Relaxed structures from a DFT study of interstitial H at the C core of the basal 90° Shockley partial in SiC (P63mc)

They can include metastable forms and reference structures, such as a clean host or a free molecule. Learned potentials proposed many of the starting structures, and made any amorphous part.

The defect in the dipole's cell (C448HSi448, net moment 1 μB), relaxed in r2SCAN:
897
Lattice="19.5304 -20.1947 -1.4829 17.7455 20.1947 1.5496 0 0 12.3107" pbc="T T T"
C 7.01 -2.967 -0.08
Si 5.323 -2.266 -0.076
C 19.099 -17.973 -0.018
Si 20.901 -17.353 -0.011
C 20.985 -15.458 0.007
C 15.687 -15.423 -0.006
Si 17.462 -14.801 0.003
Si 22.781 -14.839 0.015
C 17.499 -12.908 0.02
C 22.817 -12.932 0.033
Si 15.736 -12.273 0.018
Si 21.044 -12.293 0.03
C 10.429 -10.407 0.022
C 15.735 -10.394 0.032
C 21.053 -10.396 0.044
Si 13.962 -9.773 0.031
Si 19.273 -9.763 0.042
C 8.646 -7.945 0.005
C 13.939 -7.894 0.044
Si 10.418 -7.347 0.032
C 31.803 -5.318 0.033
Si 6.931 -4.846 -0.029
Si 28.174 -4.578 0.039
C 33.72 -2.813 0.004
C 28.164 -2.603 0.005
Si 31.954 -2.15 -0.014
Si 26.393 -12.322 0.051
C 26.4 -10.403 0.055
Si 24.62 -9.755 0.053
C 19.25 -7.866 0.057
C 24.614 -7.837 0.066
C 29.969 -7.827 0.054
Si 15.697 -7.257 0.052
Si 21.023 -7.235 0.064
Si 26.397 -7.182 0.068
C 10.411 -5.498 0.05
C 15.647 -5.374 0.071
C 20.969 -5.343 0.083
C 26.38 -5.26 0.082
Si 12.144 -4.817 0.067
Si 17.397 -4.729 0.079
Si 22.738 -4.696 0.093
C 12.102 -2.938 0.102
C 17.291 -2.837 0.098
C 22.624 -2.802 0.121
Si 10.344 -2.41 0.122
Si 15.502 -2.219 0.097
Si 20.799 -2.189 0.111
Si 26.224 -2.077 0.133
C 15.312 -0.332 0.107
C 20.586 -0.305 0.13
Si 13.513 0.287 0.123
Si 18.783 0.322 0.113
Si 24.05 0.369 0.193
C 25.843 -0.221 0.301
C 9.986 -0.577 0.388
C 8.449 -0.544 1.079
C 29.613 -0.194 1.308
C 4.394 -2.919 1.445
Si 7.892 -2.366 1.439
C 2.901 -0.333 1.439
Si 4.755 0.28 1.407
Si 31.401 0.388 1.433
Si 18.241 -17.335 1.522
C 18.327 -15.443 1.539
Si 14.832 -14.773 1.535
Si 20.111 -14.817 1.547
Si 7.764 -7.343 1.538
C 7.776 -5.488 1.52
C 30.988 -2.76 1.537
Si 2.684 -2.229 1.466
Si 34.653 -2.187 1.537
Si 29.201 -2.051 1.505
C 34.862 -0.293 1.5
Si 36.664 0.33 1.518
C 4.975 2.158 1.475
C 31.582 2.277 1.505
Si 6.846 2.708 1.476
Si 33.356 2.884 1.522
Si 28.166 3.024 1.528
C 6.845 4.64 1.515
C 28.18 4.873 1.543
Si 29.949 5.456 1.543
C 12.208 9.782 1.549
Si 10.429 10.438 1.544
C 15.793 12.308 1.534
C 21.096 12.28 1.54
Si 17.576 12.927 1.534
Si 22.869 12.882 1.539
Si 12.236 12.974 1.531
C 17.629 14.819 1.516
C 22.905 14.756 1.517
Si 19.418 15.443 1.512
Si 14.087 15.483 1.511
C 19.527 17.34 1.486
Si 17.789 17.991 1.486
C 25.494 -12.961 1.581
C 14.856 -12.89 1.554
C 20.151 -12.918 1.564
Si 13.091 -12.265 1.553
Si 18.384 -12.284 1.562
Si 23.717 -12.306 1.575
C 13.087 -10.398 1.566
C 18.389 -10.395 1.577
C 23.727 -10.398 1.588
Si 11.312 -9.795 1.565
Si 16.614 -9.763 1.575
Si 21.944 -9.761 1.586
Si 27.291 -9.752 1.597
C 11.299 -7.931 1.574
C 16.588 -7.874 1.59
C 21.928 -7.856 1.601
C 27.293 -7.823 1.603
Si 13.053 -7.289 1.586
Si 18.353 -7.244 1.598
Si 23.706 -7.215 1.607
Si 29.075 -7.173 1.592
C 13.021 -5.415 1.607
C 18.297 -5.357 1.617
C 23.665 -5.315 1.626
C 29.086 -5.238 1.58
Si 9.539 -4.901 1.589
Si 14.759 -4.752 1.614
Si 20.056 -4.717 1.625
Si 30.916 -4.661 1.569
Si 25.444 -4.648 1.631
C 9.557 -3.073 1.633
C 14.675 -2.861 1.637
C 19.941 -2.823 1.647
Si 12.903 -2.259 1.64
Si 18.135 -2.203 1.642
C 10.586 2.117 1.595
C 15.954 2.204 1.63
C 21.256 2.229 1.639
C 26.432 2.392 1.638
Si 12.357 2.798 1.61
Si 17.715 2.838 1.628
Si 22.992 2.877 1.642
C 12.267 4.693 1.589
C 17.626 4.727 1.604
C 22.927 4.761 1.609
Si 8.644 5.288 1.556
Si 14.044 5.344 1.591
Si 19.388 5.365 1.603
Si 24.668 5.434 1.596
C 8.642 7.218 1.552
C 14.004 7.248 1.574
C 19.345 7.257 1.582
C 24.646 7.304 1.578
C 29.955 7.326 1.561
Si 12.214 7.872 1.564
Si 17.564 7.88 1.576
Si 22.872 7.895 1.58
Si 28.181 7.929 1.563
C 17.55 9.77 1.558
C 22.857 9.767 1.565
Si 15.775 10.407 1.552
Si 21.088 10.394 1.559
Si 26.397 10.386 1.566
C 25.351 -2.748 1.668
Si 23.489 -2.159 1.666
C 12.729 -0.369 1.668
C 17.938 -0.317 1.654
C 23.223 -0.28 1.717
Si 10.955 0.222 1.728
Si 16.131 0.31 1.656
Si 21.425 0.337 1.675
Si 26.623 0.546 1.883
Si 28.828 0.551 2.812
Si 8.429 0.212 2.868
Si 6.915 -4.843 3.034
C 6.961 -2.965 2.973
Si 5.223 -2.346 3.006
C 5.209 -0.502 2.997
C 32.225 -0.263 2.985
Si 2.038 0.308 2.989
Si 34.022 0.349 3.034
C 7.853 2.081 2.99
C 2.241 2.199 3.006
C 29.007 2.398 3.046
Si 4.066 2.805 3.006
C 4.134 4.706 3.031
Si 5.943 5.31 3.042
Si 22.047 15.396 3.042
C 16.876 17.358 3.029
C 19.098 -17.975 3.06
Si 20.899 -17.354 3.065
C 20.985 -15.459 3.082
C 15.688 -15.423 3.071
Si 17.462 -14.802 3.08
Si 22.78 -14.839 3.087
C 17.499 -12.908 3.098
C 22.817 -12.931 3.108
Si 15.736 -12.273 3.096
Si 21.044 -12.293 3.106
Si 26.392 -12.323 3.125
C 10.428 -10.406 3.1
C 15.735 -10.393 3.11
C 21.053 -10.397 3.121
C 26.4 -10.404 3.132
Si 13.962 -9.772 3.109
Si 19.273 -9.763 3.12
Si 24.62 -9.755 3.13
C 8.645 -7.938 3.084
C 13.94 -7.893 3.123
C 19.251 -7.866 3.135
C 24.614 -7.837 3.143
C 29.969 -7.827 3.132
Si 10.415 -7.335 3.112
Si 15.697 -7.256 3.132
Si 21.023 -7.235 3.142
Si 26.397 -7.182 3.145
C 10.405 -5.48 3.131
C 31.803 -5.318 3.11
Si 12.134 -4.794 3.142
Si 28.174 -4.578 3.117
C 33.721 -2.814 3.081
C 28.164 -2.603 3.082
Si 31.956 -2.15 3.062
C 34.2 2.239 3.059
Si 9.64 2.76 3.113
Si 30.765 2.947 3.051
C 9.572 4.663 3.105
C 14.951 4.715 3.139
C 20.283 4.737 3.147
C 25.549 4.835 3.136
C 30.812 4.821 3.077
Si 11.353 5.321 3.122
Si 16.722 5.355 3.138
Si 22.037 5.382 3.144
Si 27.303 5.471 3.093
C 11.325 7.234 3.105
C 16.678 7.253 3.118
C 22 7.268 3.122
C 27.297 7.333 3.101
Si 9.537 7.864 3.092
Si 14.892 7.877 3.112
Si 20.223 7.882 3.118
Si 25.522 7.918 3.113
C 9.538 9.787 3.084
C 14.883 9.774 3.094
C 20.206 9.765 3.1
C 25.512 9.779 3.107
Si 13.105 10.418 3.088
Si 18.436 10.4 3.095
Si 23.738 10.388 3.101
C 13.121 12.328 3.073
C 18.449 12.293 3.076
C 23.737 12.26 3.084
Si 14.913 12.943 3.07
Si 20.224 12.908 3.075
C 14.964 14.838 3.053
C 20.269 14.792 3.055
Si 16.764 15.46 3.051
C 15.647 -5.373 3.152
C 20.969 -5.343 3.161
C 26.38 -5.26 3.159
Si 17.396 -4.728 3.159
Si 22.738 -4.696 3.171
C 12.08 -2.905 3.171
C 17.287 -2.835 3.18
C 22.624 -2.802 3.2
Si 10.322 -2.319 3.159
Si 15.494 -2.217 3.184
Si 20.798 -2.189 3.19
Si 26.224 -2.077 3.21
C 10.158 -0.421 3.24
C 15.286 -0.331 3.209
C 20.585 -0.305 3.209
Si 13.471 0.285 3.236
Si 18.782 0.322 3.195
C 13.267 2.179 3.175
C 18.615 2.215 3.172
C 23.871 2.26 3.188
Si 15.039 2.823 3.167
Si 20.366 2.851 3.173
Si 25.572 2.973 3.175
Si 24.05 0.369 3.27
C 25.843 -0.221 3.379
H 6.577 -0.508 3.824
C 7.603 -0.56 4.302
C 29.614 -0.194 4.385
Si 7.778 -2.386 4.542
Si 31.403 0.387 4.51
C 4.943 2.153 4.535
Si 6.822 2.72 4.521
C 17.976 19.884 4.539
Si 18.241 -17.335 4.6
C 23.66 -15.482 4.624
C 18.328 -15.443 4.617
Si 14.833 -14.773 4.613
Si 20.112 -14.817 4.624
C 14.856 -12.89 4.631
C 20.152 -12.918 4.642
Si 13.091 -12.265 4.63
Si 18.384 -12.284 4.64
C 13.086 -10.397 4.643
Si 11.311 -9.794 4.641
C 11.298 -7.929 4.648
Si 7.763 -7.331 4.614
C 7.767 -5.466 4.595
Si 30.916 -4.661 4.646
C 4.38 -2.925 4.576
C 30.989 -2.76 4.614
Si 2.664 -2.235 4.564
Si 34.652 -2.188 4.615
Si 29.202 -2.051 4.582
C 2.815 -0.335 4.558
C 34.86 -0.294 4.579
Si 4.603 0.276 4.556
Si 36.661 0.328 4.598
C 31.583 2.276 4.582
Si 33.357 2.883 4.599
Si 28.167 3.024 4.606
C 6.836 4.646 4.57
C 28.18 4.873 4.621
Si 8.64 5.283 4.632
Si 29.949 5.456 4.62
C 8.641 7.215 4.63
C 29.954 7.326 4.638
Si 12.212 7.869 4.646
Si 28.181 7.929 4.641
C 12.208 9.78 4.63
C 17.549 9.768 4.636
C 22.856 9.768 4.643
Si 10.429 10.437 4.623
Si 15.775 10.406 4.631
Si 21.087 10.394 4.637
Si 26.397 10.391 4.644
C 15.792 12.307 4.613
C 21.093 12.278 4.619
Si 17.575 12.926 4.612
Si 22.865 12.884 4.619
Si 12.236 12.973 4.61
C 17.628 14.818 4.594
C 22.89 14.759 4.599
Si 19.417 15.439 4.591
Si 14.088 15.483 4.588
C 19.528 17.337 4.566
Si 17.787 17.988 4.564
C 25.493 -12.958 4.656
Si 23.716 -12.305 4.651
C 18.389 -10.395 4.655
C 23.726 -10.398 4.665
Si 16.614 -9.763 4.653
Si 21.943 -9.761 4.664
Si 27.29 -9.753 4.674
C 16.588 -7.874 4.668
C 21.928 -7.856 4.679
C 27.293 -7.824 4.681
Si 13.051 -7.284 4.66
Si 18.353 -7.244 4.676
Si 23.706 -7.215 4.685
Si 29.075 -7.173 4.67
C 13.013 -5.407 4.68
C 18.297 -5.356 4.695
C 23.665 -5.315 4.704
C 29.086 -5.238 4.657
Si 9.523 -4.852 4.651
Si 14.751 -4.746 4.692
Si 20.056 -4.716 4.704
Si 25.444 -4.649 4.709
C 9.513 -2.978 4.682
C 14.651 -2.853 4.717
C 19.94 -2.823 4.726
C 25.351 -2.748 4.746
Si 12.865 -2.249 4.726
Si 18.133 -2.202 4.722
Si 23.489 -2.159 4.744
C 17.934 -0.316 4.735
Si 16.124 0.311 4.742
C 10.537 2.121 4.708
C 15.952 2.204 4.712
C 21.256 2.229 4.717
C 26.432 2.392 4.716
Si 12.33 2.782 4.708
Si 17.713 2.838 4.707
Si 22.993 2.877 4.72
C 12.256 4.683 4.671
C 17.625 4.727 4.683
C 22.927 4.762 4.687
Si 14.036 5.338 4.673
Si 19.388 5.365 4.681
Si 24.668 5.434 4.674
C 14 7.244 4.652
C 19.344 7.257 4.66
C 24.646 7.305 4.656
Si 17.563 7.878 4.655
Si 22.872 7.896 4.658
C 12.59 -0.368 4.8
C 23.224 -0.28 4.795
Si 21.426 0.337 4.753
Si 10.717 0.224 4.856
Si 26.624 0.546 4.96
Si 7.26 0.222 5.931
Si 28.828 0.551 5.888
C 19.096 -17.972 6.141
Si 20.896 -17.348 6.148
C 15.689 -15.423 6.149
Si 6.908 -4.86 6.133
C 6.956 -3.001 6.096
Si 5.269 -2.274 6.101
Si 31.955 -2.15 6.141
C 5.447 -0.37 6.078
C 32.225 -0.263 6.063
Si 2.005 0.315 6.097
Si 34.022 0.348 6.113
C 7.656 2.096 6.083
C 2.232 2.205 6.088
C 34.201 2.239 6.137
C 29.008 2.398 6.123
Si 4.056 2.817 6.084
Si 30.766 2.947 6.128
Si 5.938 5.315 6.114
Si 14.912 12.942 6.149
C 14.963 14.838 6.131
C 20.264 14.789 6.138
Si 22.041 15.391 6.144
Si 16.763 15.46 6.13
C 16.875 17.358 6.109
C 20.984 -15.455 6.162
Si 17.463 -14.802 6.158
Si 22.779 -14.834 6.168
C 17.499 -12.908 6.175
C 22.817 -12.929 6.187
Si 15.736 -12.273 6.173
Si 21.043 -12.292 6.184
Si 26.39 -12.323 6.204
C 10.427 -10.406 6.176
C 15.735 -10.393 6.187
C 21.053 -10.396 6.199
C 26.399 -10.404 6.21
Si 13.962 -9.771 6.185
Si 19.273 -9.762 6.197
Si 24.619 -9.755 6.208
C 8.643 -7.938 6.158
C 13.939 -7.891 6.197
C 19.251 -7.866 6.212
C 24.614 -7.837 6.221
C 29.968 -7.828 6.209
Si 10.411 -7.33 6.178
Si 15.695 -7.255 6.208
Si 21.023 -7.234 6.22
Si 26.397 -7.182 6.223
C 10.394 -5.471 6.189
C 15.643 -5.371 6.227
C 20.97 -5.342 6.239
C 26.381 -5.26 6.237
C 31.803 -5.319 6.188
Si 12.128 -4.798 6.219
Si 17.393 -4.727 6.236
Si 22.738 -4.696 6.248
Si 28.174 -4.578 6.194
C 33.721 -2.813 6.16
C 28.165 -2.603 6.16
C 18.616 2.215 6.249
Si 9.541 2.681 6.207
Si 15.033 2.82 6.246
C 9.529 4.619 6.189
C 14.947 4.712 6.217
C 20.284 4.737 6.225
C 25.549 4.835 6.214
C 30.812 4.821 6.155
Si 11.326 5.295 6.201
Si 16.719 5.354 6.217
Si 22.037 5.382 6.221
Si 27.303 5.472 6.17
C 11.314 7.219 6.183
C 16.676 7.251 6.196
C 22 7.268 6.199
C 27.297 7.333 6.178
Si 9.533 7.862 6.17
Si 14.89 7.873 6.19
Si 20.223 7.882 6.196
Si 25.522 7.918 6.19
C 9.537 9.785 6.161
C 14.882 9.772 6.172
C 20.206 9.764 6.178
C 25.512 9.78 6.183
Si 13.104 10.417 6.166
Si 18.435 10.399 6.173
Si 23.738 10.39 6.178
C 13.121 12.328 6.151
C 18.447 12.292 6.154
C 23.737 12.264 6.162
Si 20.221 12.906 6.155
C 12.06 -2.913 6.253
C 17.279 -2.834 6.256
C 22.624 -2.802 6.277
Si 10.289 -2.367 6.271
Si 15.483 -2.215 6.259
Si 20.799 -2.189 6.268
Si 26.225 -2.077 6.288
C 15.262 -0.33 6.284
C 20.586 -0.305 6.286
Si 13.431 0.282 6.32
Si 18.782 0.323 6.272
Si 24.052 0.369 6.348
C 13.26 2.175 6.256
C 23.872 2.26 6.265
Si 20.366 2.851 6.251
Si 25.573 2.973 6.252
C 9.845 -0.539 6.524
C 25.844 -0.221 6.456
C 8.246 -0.556 7.247
C 29.613 -0.194 7.463
C 4.396 -2.892 7.644
Si 7.861 -2.391 7.595
Si 2.674 -2.224 7.643
C 2.859 -0.326 7.629
Si 4.665 0.29 7.612
Si 31.402 0.387 7.588
C 4.917 2.18 7.628
Si 6.763 2.772 7.62
Si 17.779 17.989 7.65
C 17.956 19.885 7.634
Si 18.24 -17.333 7.681
C 23.657 -15.475 7.709
C 18.328 -15.441 7.696
Si 14.833 -14.773 7.69
Si 20.112 -14.815 7.704
C 25.49 -12.95 7.739
C 14.856 -12.89 7.709
C 20.152 -12.916 7.72
Si 13.091 -12.265 7.707
Si 18.384 -12.284 7.718
Si 23.714 -12.302 7.732
C 13.085 -10.397 7.72
C 18.388 -10.395 7.732
C 23.725 -10.396 7.744
Si 11.31 -9.793 7.715
Si 16.613 -9.763 7.73
Si 21.943 -9.76 7.742
C 11.295 -7.927 7.719
C 16.587 -7.873 7.744
Si 7.762 -7.346 7.696
Si 13.05 -7.287 7.736
Si 29.075 -7.174 7.747
C 7.77 -5.492 7.678
C 29.086 -5.239 7.735
Si 9.531 -4.899 7.741
Si 30.916 -4.661 7.724
C 30.988 -2.76 7.692
Si 34.649 -2.187 7.696
Si 29.201 -2.051 7.66
C 34.855 -0.293 7.663
Si 36.653 0.331 7.687
C 31.583 2.277 7.66
Si 33.357 2.883 7.677
Si 28.167 3.024 7.683
C 6.818 4.676 7.662
C 12.244 4.673 7.747
C 28.18 4.873 7.698
Si 8.629 5.283 7.713
Si 14.028 5.332 7.749
Si 29.949 5.456 7.698
C 8.639 7.215 7.709
C 13.996 7.239 7.73
C 19.344 7.257 7.738
C 24.646 7.305 7.733
C 29.954 7.326 7.716
Si 12.207 7.863 7.721
Si 17.562 7.878 7.733
Si 22.872 7.896 7.734
Si 28.181 7.93 7.718
C 12.206 9.777 7.706
C 17.549 9.768 7.715
C 22.856 9.768 7.719
Si 10.428 10.436 7.7
Si 15.774 10.406 7.708
Si 21.086 10.392 7.715
Si 26.396 10.391 7.719
C 15.792 12.307 7.691
C 21.091 12.275 7.697
Si 17.574 12.926 7.69
Si 22.863 12.876 7.7
Si 12.236 12.973 7.687
C 22.888 14.744 7.685
C 17.626 14.817 7.674
Si 19.413 15.44 7.674
Si 14.087 15.483 7.667
C 19.518 17.336 7.658
Si 27.29 -9.753 7.752
C 21.928 -7.855 7.756
C 27.293 -7.824 7.759
Si 18.352 -7.244 7.753
Si 23.706 -7.215 7.763
C 13.012 -5.413 7.754
C 18.296 -5.356 7.771
C 23.665 -5.315 7.781
Si 14.748 -4.747 7.767
Si 20.055 -4.716 7.78
Si 25.444 -4.649 7.786
C 9.542 -3.067 7.789
C 14.646 -2.854 7.792
C 19.939 -2.823 7.802
C 25.352 -2.748 7.823
Si 12.857 -2.254 7.803
Si 18.131 -2.201 7.796
Si 23.49 -2.159 7.821
C 17.931 -0.316 7.808
Si 16.118 0.31 7.812
Si 21.429 0.338 7.829
C 10.512 2.09 7.782
C 15.952 2.203 7.787
C 21.258 2.229 7.794
C 26.432 2.392 7.793
Si 12.311 2.77 7.781
Si 17.713 2.838 7.783
Si 22.994 2.877 7.797
C 17.624 4.726 7.76
C 22.928 4.762 7.764
Si 19.387 5.365 7.759
Si 24.668 5.434 7.751
C 12.564 -0.373 7.876
C 23.226 -0.28 7.872
Si 10.68 0.193 7.983
Si 26.624 0.546 8.038
Si 7.469 0.208 8.921
Si 28.828 0.551 8.966
C 5.591 -0.366 9.084
C 32.222 -0.262 9.143
C 7.683 2.104 9.136
C 19.097 -17.971 9.22
Si 20.899 -17.347 9.228
C 20.985 -15.454 9.242
C 15.688 -15.422 9.227
Si 17.462 -14.801 9.236
C 8.645 -7.946 9.238
Si 6.924 -4.851 9.204
C 6.996 -2.977 9.156
C 33.718 -2.813 9.238
C 28.164 -2.603 9.238
Si 5.311 -2.26 9.157
Si 31.953 -2.15 9.219
Si 2.035 0.317 9.166
Si 34.018 0.35 9.194
C 2.231 2.209 9.171
C 34.2 2.24 9.216
C 29.008 2.398 9.201
Si 4.048 2.824 9.17
Si 30.766 2.947 9.206
C 30.812 4.821 9.232
Si 5.931 5.329 9.204
Si 27.303 5.471 9.248
Si 9.533 7.863 9.248
C 9.537 9.785 9.239
C 14.881 9.771 9.249
Si 13.104 10.416 9.242
C 13.12 12.327 9.228
C 18.449 12.294 9.232
C 23.736 12.256 9.241
Si 14.912 12.942 9.226
Si 20.225 12.91 9.232
C 14.962 14.838 9.21
C 20.27 14.797 9.216
Si 22.048 15.409 9.216
Si 16.762 15.46 9.21
C 16.871 17.358 9.192
Si 22.78 -14.835 9.252
C 17.499 -12.907 9.253
C 22.817 -12.929 9.268
Si 15.736 -12.273 9.251
Si 21.043 -12.291 9.264
Si 26.391 -12.322 9.285
C 10.429 -10.407 9.253
C 15.735 -10.393 9.265
C 21.053 -10.396 9.277
C 26.399 -10.403 9.289
Si 13.962 -9.773 9.262
Si 19.273 -9.762 9.275
Si 24.619 -9.754 9.287
C 13.938 -7.894 9.274
C 19.25 -7.866 9.29
C 24.614 -7.837 9.299
C 29.968 -7.827 9.287
Si 10.416 -7.346 9.262
Si 15.695 -7.256 9.284
Si 21.023 -7.235 9.297
Si 26.397 -7.182 9.301
C 10.405 -5.496 9.278
C 15.644 -5.372 9.303
C 20.97 -5.343 9.316
C 26.38 -5.26 9.315
C 31.802 -5.318 9.266
Si 12.135 -4.811 9.3
Si 17.393 -4.728 9.312
Si 22.739 -4.696 9.325
Si 28.174 -4.578 9.272
C 12.079 -2.927 9.337
C 17.281 -2.835 9.331
Si 15.485 -2.217 9.332
Si 20.8 -2.189 9.343
Si 18.787 0.323 9.343
C 13.259 2.173 9.325
C 18.619 2.215 9.324
C 23.871 2.26 9.343
Si 9.55 2.691 9.281
Si 15.033 2.819 9.318
Si 20.368 2.852 9.327
Si 25.573 2.973 9.33
C 9.533 4.625 9.267
C 14.945 4.711 9.293
C 20.284 4.738 9.302
C 25.549 4.835 9.291
Si 11.327 5.296 9.278
Si 16.719 5.354 9.293
Si 22.037 5.382 9.298
C 11.314 7.22 9.261
C 16.676 7.251 9.273
C 22 7.268 9.277
C 27.297 7.332 9.255
Si 14.889 7.873 9.266
Si 20.223 7.882 9.274
Si 25.523 7.917 9.267
C 20.206 9.764 9.257
C 25.512 9.779 9.26
Si 18.436 10.4 9.25
Si 23.737 10.385 9.257
C 22.625 -2.802 9.354
Si 10.313 -2.4 9.36
Si 26.224 -2.077 9.366
C 15.266 -0.331 9.354
C 20.589 -0.305 9.361
Si 13.434 0.28 9.386
Si 24.052 0.369 9.426
C 25.844 -0.221 9.534
C 9.896 -0.567 9.64
C 8.308 -0.555 10.336
C 29.612 -0.194 10.541
C 4.422 -2.881 10.707
Si 7.887 -2.385 10.672
Si 2.695 -2.221 10.711
Si 29.2 -2.051 10.738
C 2.92 -0.325 10.685
C 34.859 -0.292 10.738
Si 4.757 0.284 10.654
Si 31.4 0.388 10.666
C 4.943 2.175 10.698
C 31.582 2.277 10.738
Si 6.787 2.762 10.691
C 6.828 4.67 10.738
Si 14.086 15.483 10.745
C 19.527 17.34 10.733
Si 17.786 17.991 10.728
C 17.974 19.887 10.71
Si 18.239 -17.333 10.757
C 18.327 -15.441 10.773
Si 14.832 -14.773 10.768
Si 20.11 -14.815 10.782
C 25.494 -12.961 10.82
C 14.857 -12.89 10.787
C 20.151 -12.917 10.798
Si 13.092 -12.266 10.785
Si 18.383 -12.284 10.796
Si 23.717 -12.306 10.811
C 13.087 -10.399 10.798
C 18.388 -10.395 10.81
C 23.727 -10.398 10.822
Si 11.312 -9.798 10.795
Si 16.613 -9.763 10.808
Si 21.944 -9.761 10.82
Si 27.291 -9.752 10.83
C 11.299 -7.936 10.802
C 16.587 -7.874 10.822
C 21.928 -7.856 10.834
C 27.293 -7.823 10.837
Si 7.763 -7.346 10.772
Si 13.053 -7.293 10.815
Si 18.352 -7.244 10.83
Si 23.706 -7.214 10.841
Si 29.075 -7.173 10.825
C 7.774 -5.489 10.755
C 13.019 -5.42 10.834
C 18.297 -5.357 10.848
C 29.086 -5.238 10.813
Si 9.538 -4.911 10.822
Si 14.754 -4.751 10.846
Si 30.915 -4.661 10.802
C 30.988 -2.76 10.77
Si 34.65 -2.187 10.772
Si 36.659 0.332 10.759
Si 33.356 2.884 10.756
Si 28.167 3.024 10.761
C 12.25 4.676 10.824
C 17.626 4.727 10.836
C 22.927 4.762 10.842
C 28.18 4.873 10.776
Si 8.635 5.286 10.79
Si 14.033 5.335 10.826
Si 19.389 5.365 10.835
Si 24.668 5.434 10.829
Si 29.949 5.456 10.775
C 8.64 7.217 10.786
C 13.998 7.241 10.807
C 19.345 7.257 10.815
C 24.647 7.304 10.81
C 29.955 7.326 10.793
Si 12.209 7.866 10.798
Si 17.564 7.879 10.809
Si 22.872 7.894 10.813
Si 28.182 7.929 10.795
C 12.207 9.778 10.783
C 17.55 9.77 10.792
C 22.856 9.765 10.798
Si 10.429 10.437 10.777
Si 15.775 10.407 10.785
Si 21.088 10.394 10.792
Si 26.397 10.386 10.799
C 15.793 12.308 10.768
C 21.095 12.279 10.774
Si 17.576 12.927 10.768
Si 22.867 12.883 10.775
Si 12.236 12.973 10.764
C 17.629 14.819 10.751
C 22.899 14.759 10.757
Si 19.418 15.444 10.751
C 23.665 -5.315 10.859
Si 20.056 -4.717 10.857
Si 25.444 -4.649 10.864
C 9.557 -3.082 10.875
C 14.661 -2.858 10.87
C 19.941 -2.824 10.878
C 25.351 -2.748 10.901
Si 12.879 -2.259 10.882
Si 18.136 -2.203 10.871
Si 23.489 -2.159 10.898
C 17.943 -0.317 10.879
C 23.224 -0.28 10.95
Si 16.139 0.311 10.877
Si 21.427 0.337 10.906
C 10.531 2.087 10.851
C 15.959 2.204 10.857
C 21.257 2.229 10.872
C 26.432 2.392 10.871
Si 12.324 2.774 10.853
Si 17.717 2.839 10.857
Si 22.993 2.877 10.875
C 12.606 -0.373 10.952
Si 10.734 0.184 11.069
Si 26.623 0.546 11.117
Si 7.527 0.214 12.017
Si 28.827 0.551 12.045
C 5.638 -0.371 12.17
C 32.223 -0.262 12.219
Si 2.054 0.316 12.22
C 7.716 2.101 12.208
C 2.246 2.206 12.245
Si 4.073 2.811 12.249
Si 34.019 0.35 12.269
C 34.199 2.24 12.293
C 29.007 2.398 12.279
Si 9.583 2.702 12.349
Si 30.765 2.947 12.284
C 9.545 4.632 12.341
C 4.136 4.709 12.271
C 30.812 4.821 12.31
Si 5.944 5.31 12.288
Si 27.303 5.471 12.325
C 11.318 7.225 12.339
C 27.298 7.332 12.333
Si 9.535 7.865 12.325
Si 14.892 7.876 12.343
Si 25.522 7.916 12.346
C 9.538 9.787 12.317
C 14.883 9.774 12.326
C 20.207 9.765 12.334
C 25.512 9.776 12.339
Si 13.105 10.418 12.319
Si 18.437 10.401 12.328
Si 23.738 10.385 12.333
C 13.121 12.328 12.305
C 18.452 12.296 12.309
C 23.738 12.257 12.316
Si 14.913 12.943 12.303
Si 20.228 12.913 12.309
C 14.963 14.838 12.287
C 20.278 14.801 12.291
Si 22.059 15.416 12.287
Si 16.762 15.461 12.286
C 16.872 17.358 12.266
C 13.284 2.18 12.393
C 18.616 2.215 12.403
C 23.871 2.26 12.421
Si 15.048 2.827 12.391
Si 20.366 2.851 12.405
Si 25.572 2.973 12.408
C 14.954 4.717 12.369
C 20.284 4.737 12.38
C 25.549 4.835 12.369
Si 11.337 5.304 12.354
Si 16.724 5.357 12.369
Si 22.037 5.382 12.377
C 16.679 7.254 12.35
C 22 7.268 12.355
Si 20.224 7.882 12.351
C 17.986 19.887 13.775
